Relaxed structures: amorphous SiO2/HfO2 with an oxide layer of 75% Al and 25% U

Each slab has the added oxide between SiO2 below and HfO2 above. Learned potentials melted, quenched and relaxed it. DFT then relaxed only its middle, for up to 12 steps.

A slab (Al6Hf24O111Si24U2), relaxed in r2SCAN:
167
Lattice="10.5 0 0 0 10.5 0 0 0 29" pbc="T T F"
O 3.696 0.195 5.278
O 1.957 2.213 5.316
O 0.95 10.071 5.365
O 6.264 9.827 5.478
Si 2.177 0.62 5.738
O 6.562 4.452 5.746
O 9.173 5.46 5.742
O 7.103 7.134 5.651
O 8.821 9.131 5.661
O 1.336 4.87 5.832
O 0.394 7.495 5.993
Si 5.102 0.3 6.134
O 3.919 3.954 6.09
Si 7.304 8.705 6.106
Si 10.387 9.056 6.149
Si 2.313 3.588 6.182
Si 7.601 5.665 6.188
O 5.554 1.892 6.254
Si 0.138 5.901 6.343
Si 5.445 3.518 6.548
O 2.238 0.575 7.346
O 4.855 10.169 7.619
O 2.057 3.175 7.729
O 6.982 8.707 7.719
O 10.259 9.547 7.691
O 7.612 5.646 7.811
O 0.058 5.784 7.957
O 5.776 3.847 8.138
Si 1.889 1.726 8.414
O 4.657 7.613 8.524
Si 5.565 8.991 8.484
O 0.335 1.472 8.81
Si 6.919 4.729 8.942
O 2.152 6.537 9.044
Si 10.296 10.442 9.02
O 8.206 3.764 9.447
Si 0.734 5.806 9.393
O 8.818 0.033 9.648
Si 3.625 6.927 9.649
O 2.839 1.577 9.659
O 0.34 4.263 9.935
O 5.819 9.663 9.935
O 0.859 9.719 10.008
O 4.048 5.506 10.234
O 6.627 5.424 10.374
Si 9.423 3.67 10.496
O 0.106 6.751 10.581
O 3.492 8.053 10.856
Si 8.763 0.603 11.149
Si 3.147 1.681 11.238
O 9.284 2.166 11.192
Si 5.715 0.067 11.281
O 4.751 1.357 11.256
Si 0.983 9.938 11.606
O 7.249 0.508 11.663
Al 3.441 4.787 11.725
O 2.863 3.15 11.769
O 2.156 0.521 11.939
Si 6.153 5.783 11.914
O 5.719 7.327 11.903
O 9.302 4.394 11.972
Si 0.876 6.925 12.015
O 9.962 10.429 12.034
O 2.054 5.859 12.157
Si 4.408 8.2 12.22
O 1.199 8.497 12.321
O 5.026 9.675 12.428
O 4.996 4.892 12.584
O 7.489 5.905 12.9
Si 9.003 5.492 13.114
O 10.194 6.617 13.172
O 7.27 2.955 13.5
O 3.636 7.835 13.569
U 8.94 2.466 13.859
O 0.447 2.385 13.997
O 8.518 0.504 14.133
O 3.147 2.034 14.467
O 9.359 4.683 14.515
O 5.798 0.75 15.024
Si 1.646 1.861 14.989
Al 2.79 7.741 15.024
O 2.304 5.968 15.195
O 1.286 0.349 15.321
Al 4.466 1.657 15.534
O 1.065 8.149 15.502
O 8.989 6.985 15.667
Hf 7.428 0.154 15.788
U 0.134 6.216 15.871
O 8.425 2.152 16.008
Al 0.429 9.686 16.247
O 1.633 2.919 16.278
O 4.807 3.275 16.272
O 3.693 8.556 16.321
Hf 3.17 4.468 16.356
O 6.68 8.789 16.5
O 9.211 9.55 16.55
O 3.942 0.946 17.146
O 1.21 5.17 17.293
Al 3.126 9.904 17.41
O 3.957 5.92 17.561
Hf 5.21 7.784 17.67
O 1.385 9.808 17.746
O 6.906 1.028 17.758
O 6.829 6.481 17.776
Hf 8.26 8.121 17.769
O 10.332 1.455 17.896
O 10.094 7.031 17.86
Hf 8.538 2.418 17.99
O 3.197 3.476 18.242
Hf 5.146 2.562 18.347
Hf 1.159 2.92 18.414
O 6.97 3.671 18.372
O 9.777 3.992 18.539
O 3.868 8.995 18.778
O 6.513 8.737 18.955
O 8.881 9.453 19.21
Hf 10.483 5.711 19.392
Hf 0.168 0.006 19.458
Hf 3.371 5.191 19.498
Hf 6.688 5.391 19.453
Hf 7.003 0.041 19.563
O 5.043 4.085 19.772
O 1.49 4.379 19.826
O 5.332 1.299 19.867
O 8.535 1.46 19.895
O 1.429 1.616 19.899
O 8.548 6.347 19.895
O 5.003 6.662 19.869
O 1.938 6.847 19.861
Al 2.791 8.453 19.997
O 1.421 9.336 20.328
O 3.325 0.223 21.59
O 6.83 0.223 21.591
O 10.328 0.223 21.592
O 3.333 5.474 21.591
O 6.834 5.473 21.587
O 10.33 5.472 21.59
O 3.333 2.75 21.791
O 6.835 2.752 21.788
O 10.333 2.751 21.789
O 3.332 8.002 21.785
O 6.831 8.001 21.782
O 10.333 8.001 21.785
Hf 1.582 1.639 22.076
Hf 5.085 1.641 22.075
Hf 8.583 1.638 22.077
Hf 1.583 6.89 22.072
Hf 5.081 6.889 22.07
Hf 8.582 6.889 22.07
Hf 3.334 4.225 23.177
Hf 6.835 4.228 23.175
Hf 10.333 4.225 23.177
Hf 3.331 9.476 23.175
Hf 6.831 9.473 23.174
Hf 10.33 9.475 23.175
O 1.579 0.27 23.549
O 5.079 0.271 23.547
O 1.583 5.52 23.545
O 5.085 5.521 23.544
O 8.582 5.524 23.548
O 8.58 0.272 23.552
O 1.582 3.079 23.605
O 5.086 3.081 23.602
O 8.583 3.082 23.602
O 1.581 8.33 23.597
O 5.082 8.329 23.598
O 8.579 8.33 23.594

A slab (Al6Hf24O111Si24U2), relaxed in r2SCAN:
167
Lattice="10.5 0 0 0 10.5 0 0 0 29" pbc="T T F"
O 8.274 3.358 5.172
O 6.327 1.685 5.253
O 5.627 4.313 5.487
O 10.084 5.055 5.581
O 4.597 10.316 5.613
O 1.891 0.118 5.712
Si 6.782 3.162 5.743
O 0.167 2.249 5.886
Si 9.652 3.538 6.027
O 1.067 7.062 6.034
O 9.786 10.264 6.013
O 9.02 7.674 6.053
O 7.184 9.766 6.115
Si 5.993 0.391 6.181
O 3.303 5.57 6.328
O 3.271 8.268 6.253
Si 3.222 9.884 6.333
Si 0.534 0.724 6.415
Si 10.114 6.482 6.391
Si 8.67 9.215 6.543
Si 2.508 6.942 6.745
Si 4.653 4.762 6.753
O 6.888 3.154 7.372
O 4.352 3.371 7.589
O 9.363 3.619 7.611
O 5.704 0.952 7.705
O 5.41 5.811 7.718
O 3.261 10.345 7.885
O 0.81 0.624 8.045
O 9.987 6.098 7.983
Si 5.638 2.513 8.178
O 8.748 9.251 8.165
O 2.224 7.022 8.338
Si 9.175 4.836 8.649
O 6.569 7.898 8.663
Si 2.168 0.381 8.935
O 7.698 5.417 8.914
Si 6.348 6.304 8.918
Si 7.706 8.868 9.349
O 2.701 1.747 9.608
O 5.806 2.84 9.724
Si 1.875 6.777 9.887
O 9.637 4.328 10.11
O 7.019 10.173 10.058
O 1.579 5.198 10.207
O 2.196 9.867 10.229
O 5.655 6.029 10.33
O 0.597 7.611 10.396
O 8.544 8.045 10.449
O 3.195 7.147 10.728
Si 0.476 4.324 10.986
Si 2.531 2.214 11.15
O 1.061 2.845 11.225
O 4.698 9.967 11.2
Si 5.4 2.937 11.281
Si 9.908 8.18 11.343
O 3.8 3.137 11.429
Si 6.214 10.492 11.448
Si 3.126 9.948 11.578
O 10.076 9.748 11.755
O 6 1.562 11.877
Si 6.001 5.798 11.89
O 5.945 4.175 12.135
O 2.685 0.94 12.233
O 7.477 6.141 12.296
Si 3.397 7.196 12.342
O 0.048 4.868 12.483
O 4.918 6.728 12.679
O 9.766 7.328 12.702
O 2.982 8.767 12.667
O 7.102 9.903 12.658
Al 8.987 5.79 12.958
O 2.4 6.253 13.109
Hf 8.934 10.373 13.24
O 8.836 1.748 13.706
O 2.125 3.435 13.666
Al 1.441 5.004 13.697
O 8.69 4.593 14.325
Hf 2.494 1.822 14.634
Al 8.206 2.886 14.808
O 9.412 9.378 14.82
O 1.332 0.223 14.872
O 3.899 0.129 15.03
O 0.898 5.719 15.3
O 8.207 6.908 15.44
O 6.692 2.377 15.678
O 2.578 7.773 15.773
O 0.914 2.668 15.922
O 6.775 9.847 16.011
O 3.837 2.381 16.06
O 3.329 5.173 16.121
Hf 2.444 9.728 16.099
Hf 5.463 0.781 16.168
Si 2.202 6.278 16.249
U 9.28 5.562 16.279
Hf 8.439 8.876 16.342
O 8.891 3.178 16.444
Al 3.731 3.788 17.096
O 1.748 0.765 17.479
O 9.649 7.431 17.487
O 7.756 5.171 17.646
O 4.367 9.792 17.586
O 9.327 10.101 17.611
U 0.359 2.418 17.717
O 10.324 4.726 17.724
Hf 7.183 3.084 17.769
O 1.742 6.42 17.833
O 5.293 4.057 17.891
O 5.972 1.407 18.069
O 2.184 3.535 18.085
O 1.966 8.839 18.158
Al 3.705 8.31 18.399
O 4.546 6.863 18.526
O 8.62 1.987 18.688
Al 0.481 7.836 18.655
Hf 1.999 0.088 19.453
Hf 5.196 0.159 19.451
Hf 8.952 0.154 19.451
O 0.378 1.367 19.498
Hf 1.688 5.059 19.467
Hf 5.483 5.42 19.453
Hf 8.753 5.571 19.581
O 3.572 1.243 19.695
O 7.2 3.998 19.841
O 0.139 6.54 19.806
O 7.194 6.637 19.803
O 7.126 9.85 19.803
O 0.112 9.256 19.862
O 0.139 3.917 19.979
O 3.628 4.584 19.996
O 3.717 9.16 19.966
O 1.894 5.224 21.598
O 5.395 5.228 21.599
O 8.886 5.228 21.6
O 1.893 10.473 21.593
O 5.394 10.476 21.594
O 8.885 10.477 21.594
O 1.897 2.697 21.788
O 5.398 2.7 21.794
O 8.896 2.701 21.792
O 1.896 7.947 21.79
O 5.396 7.949 21.794
O 8.895 7.95 21.792
Hf 0.147 3.813 22.08
Hf 3.647 3.813 22.08
Hf 7.146 3.817 22.083
Hf 0.147 9.061 22.076
Hf 3.648 9.062 22.077
Hf 7.146 9.066 22.08
Hf 1.897 1.225 23.176
Hf 5.397 1.227 23.18
Hf 8.895 1.228 23.178
Hf 1.896 6.476 23.18
Hf 5.397 6.477 23.184
Hf 8.895 6.478 23.183
O 0.144 10.432 23.546
O 3.646 10.431 23.548
O 0.148 2.373 23.605
O 3.646 2.372 23.606
O 7.147 2.374 23.606
O 0.145 5.182 23.551
O 3.646 5.182 23.553
O 7.144 5.184 23.561
O 0.147 7.624 23.606
O 3.646 7.624 23.607
O 7.147 7.626 23.608
O 7.144 10.433 23.556

A slab (Al6Hf24O111Si24U2), relaxed in r2SCAN:
167
Lattice="10.5 0 0 0 10.5 0 0 0 29" pbc="T T F"
O 10.432 10.447 5.13
O 2.629 0.649 5.231
O 0.204 5.222 5.228
O 2.8 4.302 5.348
O 7.85 9.579 5.254
O 0.784 2.546 5.409
O 8.093 5.905 5.419
O 5.471 4.987 5.46
O 6.049 7.687 5.613
O 9.876 7.841 5.582
O 5.212 10.276 5.627
Si 1.084 0.961 5.712
Si 1.238 4.073 5.809
Si 9.383 9.387 5.823
O 4.524 2.376 5.944
Si 6.55 6.152 5.926
Si 9.622 6.257 5.929
Si 4.257 4.004 6.043
Si 6.425 9.243 6.011
Si 4.026 0.804 6.1
O 1.032 0.646 7.3
O 1.184 4.244 7.421
O 9.28 9.691 7.429
O 6.723 6.075 7.521
O 9.85 6.064 7.547
O 3.598 0.367 7.633
O 4.113 4.438 7.601
O 6.734 9.429 7.614
Si 5.227 5.536 8.272
Si 2.177 0.593 8.422
Si 0.467 5.274 8.441
Si 8.024 10.09 8.377
O 7.815 1.216 8.467
O 4.508 7.024 8.472
O 5.628 2.714 8.747
O 1.379 6.59 8.944
O 1.806 9.536 9.057
Si 6.916 2.175 9.417
O 2.12 1.689 9.625
O 10.274 4.516 9.706
Si 1.638 8.033 9.723
O 5.584 5.023 9.76
Si 4.583 7.908 9.84
O 7.989 9.431 9.838
O 5.176 9.448 9.876
O 7.989 3.153 10.199
O 8.042 5.806 10.329
O 3.094 7.853 10.472
Si 8.893 4.448 10.566
Si 6.604 9.758 10.587
O 5.812 7.32 10.727
O 6.564 0.952 10.752
Si 6.485 5.864 10.806
O 0.393 8.09 10.806
Si 2.588 1.942 11.163
O 3.913 1.133 11.494
O 2.809 3.499 11.661
Al 5.457 1.357 12.116
O 6.883 9.228 12.083
O 9.231 4.39 12.178
O 1.483 1.379 12.26
O 6.418 5.41 12.308
Si 0.075 8.42 12.348
O 10.032 9.91 12.554
O 6.072 2.685 12.954
O 4.429 8.587 12.953
O 1.484 8.127 13.124
Si 2.876 4.015 13.216
O 9.703 7.397 13.343
Si 5.844 9.157 13.313
O 8.724 2.188 13.45
Al 5.869 4.32 13.467
O 1.69 5.047 13.513
O 5.71 0.293 13.601
Al 9.677 0.697 13.612
Si 8.905 3.837 13.645
Si 1.944 1.228 13.833
O 4.214 4.671 13.794
Al 2.958 8.745 13.803
O 2.836 2.585 14.16
O 2.701 10.401 14.227
O 7.449 4.283 14.445
O 6.551 8.355 14.524
O 0.501 1.333 14.624
Hf 1.01 6.537 14.575
O 8.492 10.42 14.713
O 9.994 4.151 14.772
O 2.913 7.368 14.931
U 6.946 1.626 14.989
U 8.509 8.298 15.194
O 5.543 2.969 15.505
O 8.398 6.395 15.568
O 10.48 8.235 15.765
O 8.265 2.449 16.136
Al 7.296 5.136 16.161
Hf 10.4 2.724 16.298
Hf 3.768 2.954 16.448
O 1.762 3.322 16.447
O 5.72 5.836 16.402
O 6.384 0.461 16.453
O 1.226 6.038 16.495
Hf 3.997 6.907 16.614
O 7.723 8.646 17.108
O 3.37 1.228 17.157
O 3.561 4.87 17.24
O 5.069 8.493 17.239
O 10.191 1.167 17.489
O 2.54 8.22 17.472
Hf 0.634 7.744 17.726
Al 6.304 9.704 17.692
O 7.376 4.538 17.831
O 10.259 4.046 17.858
O 9.399 6.591 18.029
Hf 1.671 4.668 18.115
O 4.811 3.041 18.373
Hf 5.415 5.047 18.624
O 4.159 6.634 18.75
O 10.041 9.146 18.71
O 5.057 10.351 18.861
Hf 3.824 8.698 19.004
Hf 9.276 0.824 19.116
Hf 3.717 1.382 19.076
Hf 8.437 7.903 19.138
O 2.174 2.96 19.191
Hf 8.912 4.697 19.247
O 1.345 6.398 19.158
O 7.544 10.022 19.231
O 6.805 6.587 19.342
O 2.433 10.146 19.35
O 8.635 2.612 19.503
O 9.045 6.486 20.5
O 0.103 4.462 20.726
O 5.329 4.91 20.742
O 5.218 8.443 20.655
O 0.054 1.039 20.786
O 2.608 8.295 20.927
O 5.42 1.329 20.985
O 2.686 4.833 20.987
O 0.259 8.34 21.045
O 2.626 1.177 21.073
Hf 1.786 3.04 21.214
Hf 1.579 6.495 21.233
Hf 6.612 9.989 21.22
O 7.881 4.533 21.276
Hf 1.497 9.991 21.297
Hf 6.822 6.36 21.404
O 7.856 8.385 21.448
O 7.931 0.901 21.872
Hf 4.096 8.268 22.342
Hf 6.733 2.838 22.363
Hf 9.46 4.719 22.46
Hf 4.215 4.968 22.496
Hf 9.518 8.06 22.498
Hf 4.147 1.081 22.594
Hf 9.692 1.381 22.593
O 0.456 3.044 22.74
O 3.372 3.045 22.665
O 0.265 6.471 22.802
O 2.952 6.585 22.831
O 5.444 6.797 22.778
O 5.391 9.804 22.79
O 8.325 6.411 22.921
O 2.841 9.928 22.903
O 10.364 9.956 22.946
O 8.543 2.991 23.302
O 5.904 4.324 23.282
O 5.673 1.772 23.602

A slab (Al6Hf24O111Si24U2), relaxed in r2SCAN:
167
Lattice="10.5 0 0 0 10.5 0 0 0 29" pbc="T T F"
O 8.019 7.15 5.216
O 6.321 9.27 5.321
O 5.318 6.712 5.468
O 4.869 4.063 5.609
O 8.17 0.663 5.671
O 5.598 1.404 5.843
Si 6.573 7.713 5.794
O 0.346 6.641 5.863
O 3.066 2.214 6.021
Si 6.651 0.181 6.108
O 2.818 5.676 6.114
Si 4.449 5.534 6.208
O 0.367 1.914 6.259
Si 4.62 2.615 6.341
Si 9.285 6.987 6.254
O 8.524 3.012 6.44
Si 9.27 1.555 6.536
O 1.88 10.378 6.586
Si 1.857 1.486 6.818
Si 1.638 6.504 6.865
O 9.398 8.479 6.907
O 8.886 5.684 7.137
O 2.342 7.92 7.185
O 6.735 7.722 7.414
Si 8.494 4.187 7.553
O 6.513 10.289 7.706
O 4.791 5.529 7.804
Si 1.972 9.331 7.82
O 9.37 0.597 7.859
O 4.869 2.918 7.942
Si 9.541 9.507 8.163
O 7.057 4.287 8.253
O 1.124 5.967 8.331
O 2.27 1.735 8.406
Si 6.81 8.898 8.523
O 9.59 3.572 8.581
Si 5.484 4.293 8.598
O 0.569 9.319 8.656
O 3.149 9.835 8.812
O 8.324 9.054 9.149
Si 3.024 0.781 9.523
O 5.76 8.496 9.649
Si 1.194 6.075 9.958
O 5.019 4.269 10.133
Si 9.748 3.781 10.202
O 2.592 5.343 10.249
O 4.45 1.055 10.26
O 10.362 5.277 10.475
O 1.917 0.788 10.691
O 8.295 3.457 10.849
O 1.304 7.513 10.752
O 0.272 2.779 10.939
Si 3.662 4.459 11.027
Si 5.366 8.398 11.21
O 2.888 3.106 11.424
O 3.775 8.153 11.364
Si 1.6 2.121 11.54
Si 5.116 0.819 11.749
O 6.081 7.088 11.843
O 5.802 9.841 11.82
O 6.25 1.984 11.942
Si 2.279 8.074 11.966
Si 7.354 3.164 12.137
O 4.186 5.209 12.337
O 6.707 4.576 12.533
Si 5.652 5.782 12.734
O 1.998 9.502 12.682
O 3.982 0.81 12.917
O 1.49 1.596 13.069
O 2.115 6.97 13.176
O 8.348 2.762 13.394
Si 2.51 0.35 13.479
O 5.574 6.176 14.253
O 8.683 5.249 14.891
O 8.797 8.534 15.009
O 2.432 0.227 15.075
O 1.895 4.862 15.094
O 5.275 9.032 15.142
U 1.741 6.767 15.215
O 1.316 8.552 15.167
U 8.695 3.301 15.36
Al 8.616 6.915 15.542
Al 5.4 7.343 15.46
O 0.183 2.747 15.634
O 7.039 2.527 15.911
Al 1.847 3.306 15.916
O 3.382 2.585 16.084
O 3.723 7.022 16.18
O 10.335 6.718 16.254
O 6.988 7.008 16.327
Al 8.816 9.647 16.301
Al 1.459 10.025 16.351
Al 5.706 9.877 16.525
O 10.28 0.115 16.571
O 7.324 0.028 16.695
O 8.863 3.268 17.527
O 5.077 0.602 17.712
O 1.621 3.336 17.736
O 1.721 8.66 17.689
O 1.906 0.698 17.814
O 5.37 8.584 17.846
O 8.833 8.578 17.834
Hf 3.584 2.115 17.945
Hf 6.987 1.892 18.017
O 5.357 3.138 17.987
O 1.81 6.083 17.987
Hf 0.068 1.868 18.132
O 5.286 6.01 18.195
O 8.765 6.034 18.179
Hf 0.02 7.21 18.296
Hf 3.58 7.175 18.259
Hf 7.023 7.176 18.37
O 8.786 1.015 18.528
Hf 5.314 4.484 19.515
Hf 8.8 4.509 19.509
Hf 1.761 4.583 19.463
Hf 8.784 9.811 19.549
Hf 1.837 9.87 19.481
Hf 5.23 9.879 19.526
O 3.455 3.442 19.555
O 7.167 3.366 19.572
O 10.495 3.374 19.615
O 3.513 8.636 19.663
O 0.054 8.693 19.715
O 7.063 8.683 19.759
O 0.266 0.723 19.893
O 3.551 0.676 19.911
O 6.772 0.721 19.859
O 0.09 5.933 19.947
O 3.473 5.92 19.955
O 7.027 5.868 20.009
O 1.783 4.774 21.616
O 5.278 4.776 21.619
O 8.788 4.778 21.618
O 1.778 10.025 21.611
O 5.288 10.027 21.612
O 8.783 10.028 21.611
O 1.787 2.054 21.799
O 5.281 2.054 21.804
O 8.784 2.054 21.805
O 1.784 7.3 21.809
O 5.283 7.302 21.806
O 8.781 7.303 21.807
Hf 0.035 0.934 22.091
Hf 3.533 0.936 22.09
Hf 7.033 0.937 22.093
Hf 0.032 6.184 22.101
Hf 3.533 6.183 22.101
Hf 7.032 6.186 22.098
Hf 1.785 3.518 23.197
Hf 5.282 3.519 23.2
Hf 8.786 3.519 23.198
Hf 1.783 8.769 23.196
Hf 5.284 8.771 23.195
Hf 8.783 8.774 23.196
O 0.036 2.369 23.618
O 3.533 2.366 23.625
O 7.033 2.372 23.62
O 0.037 4.812 23.576
O 3.529 4.81 23.575
O 7.033 4.812 23.569
O 0.031 7.622 23.624
O 3.535 7.62 23.627
O 7.031 7.623 23.625
O 0.032 10.064 23.566
O 3.53 10.06 23.558
O 7.035 10.066 23.567

A slab (Al6Hf24O111Si24U2), relaxed in r2SCAN:
167
Lattice="10.5 0 0 0 10.5 0 0 0 29" pbc="T T F"
O 5.676 0.878 5.117
O 5.989 3.707 5.25
O 4.788 8.552 5.333
O 7.83 5.786 5.525
O 5.156 6.067 5.88
Si 5.198 10.013 5.937
Si 5.959 2.256 6
Si 6.423 5.077 6.026
O -0.001 6.681 5.972
O 2.629 6.923 6.012
Si 4.192 7.309 6.239
O 2.158 2.069 6.394
O 1.403 4.589 6.389
Si 8.938 6.659 6.38
O 8.448 8.192 6.373
O 8.978 0.225 6.608
O 7.445 2.252 6.623
O 3.774 10.405 6.606
Si 1.363 6.176 6.712
O 10.113 2.678 6.916
O 6.44 9.789 6.958
O 4.737 2.256 7.1
Si 1.163 3.161 7.076
Si 3.377 1.341 7.19
Si 8.837 1.728 7.22
Si 8.029 9.513 7.166
O 6.666 4.734 7.62
O 4.245 7.67 7.837
O 8.926 6.031 7.89
O 1.363 6.406 8.34
O 6.693 7.176 8.461
O 1.645 3.34 8.631
Si 7.486 5.762 8.574
O 2.813 1.052 8.687
O 8.643 1.626 8.828
O 8.263 9.516 8.776
Si 5.213 7.354 9.078
Si 8.175 0.317 9.738
Si 2.086 2.146 9.657
Si 1.506 7.05 9.793
O 2.199 8.492 9.836
O 5.05 8.717 9.972
O 7.578 5.246 10.092
O 4.856 6.161 10.12
O 6.67 0.828 10.207
O 1.044 1.137 10.421
O 0.12 7.095 10.605
O 2.372 5.98 10.662
O 2.913 2.927 10.801
Al 3.551 8.996 10.758
O 8.893 10.368 11.078
O 8.032 2.872 11.155
O 5.411 2.964 11.227
Si 6.682 1.985 11.321
Si 8.16 4.457 11.364
Si 3.789 6.224 11.36
O 9.645 4.952 11.68
Si 1.288 0.417 11.857
Si 4.013 3.373 11.89
O 2.902 10.274 11.906
Si 10.236 6.453 12.043
O 3.758 7.708 12.142
O 4.062 4.948 12.297
Al 9.225 9.297 12.423
O 0.444 9.74 12.499
O 9.21 7.536 12.64
O 6.634 1.414 12.824
O 7.375 4.72 12.778
O 1.245 1.682 12.873
O 0.866 5.964 13.133
O 3.685 2.652 13.309
O 5.326 9.767 13.539
O 8.059 9.825 13.649
Si 6.76 0.186 13.841
Si 2.286 2.173 13.991
U 3.481 9.361 13.99
Si 7.669 4.877 14.331
Al 0.551 4.833 14.39
O 1.996 8.233 14.421
O 2.768 0.725 14.701
O 1.496 3.386 14.739
O 9.259 4.915 14.861
O 6.861 6.151 14.884
O 6.391 0.766 15.287
O 6.964 3.684 15.261
O 4.026 5.834 15.665
O 0.776 5.847 15.897
Hf 2.515 6.901 15.92
Al 6.141 2.277 16.018
O 3.921 8.623 16.002
O 7.88 8.842 16.223
Hf 5.819 5.301 16.339
O 4.749 3.271 16.431
Al 9.566 5.764 16.583
O 7.891 5.382 17.188
O 6.815 2.026 17.667
O 5.897 7.166 17.724
O 9.782 7.308 17.725
O 2.526 2.179 17.935
O 2.397 7.382 17.855
O 10.021 4.778 18.039
U 7.834 8.572 17.963
O 9.695 2.337 18.089
Al 4.051 3.319 18.058
Hf 4.328 8.764 18.134
O 2.562 9.896 18.149
O 6.019 9.874 18.057
O 9.715 9.923 18.121
O 2.751 4.635 18.198
O 5.833 4.464 18.314
Hf 7.997 3.539 18.356
Hf 0.995 3.364 18.504
Hf 0.853 8.793 18.511
O 4.52 2.111 19.355
Hf 2.732 0.9 19.542
Hf 6.209 0.933 19.475
Hf 9.588 0.916 19.589
Hf 5.972 6.037 19.572
Hf 2.667 6.082 19.612
Hf 9.693 6.118 19.591
O 4.299 7.381 19.631
O 7.875 7.384 19.59
O 0.932 2.019 19.942
O 7.878 2.139 19.917
O 0.831 7.329 19.877
O 7.876 10.077 19.927
O 7.954 4.86 19.994
O 4.393 10.112 19.986
O 0.895 4.789 20.073
O 0.873 10.046 20.074
O 4.33 4.944 20.178
O 2.635 0.737 21.707
O 6.135 0.741 21.708
O 9.627 0.742 21.709
O 2.636 5.987 21.707
O 6.133 5.99 21.706
O 9.627 5.991 21.707
O 2.639 3.462 21.899
O 6.14 3.464 21.904
O 9.639 3.466 21.904
O 2.64 8.712 21.9
O 6.14 8.715 21.905
O 9.638 8.716 21.904
Hf 0.889 4.578 22.191
Hf 4.389 4.579 22.191
Hf 7.888 4.581 22.194
Hf 0.89 9.828 22.192
Hf 4.391 9.829 22.192
Hf 7.888 9.831 22.196
Hf 2.639 1.992 23.291
Hf 6.139 1.994 23.294
Hf 9.638 1.995 23.294
Hf 2.64 7.241 23.29
Hf 6.14 7.242 23.293
Hf 9.638 7.245 23.292
O 0.886 0.699 23.661
O 4.39 0.699 23.664
O 7.884 0.702 23.668
O 0.892 3.14 23.718
O 4.387 3.14 23.718
O 7.89 3.144 23.72
O 0.886 5.949 23.659
O 4.389 5.948 23.663
O 7.884 5.951 23.666
O 0.892 8.39 23.717
O 4.389 8.39 23.718
O 7.891 8.393 23.72
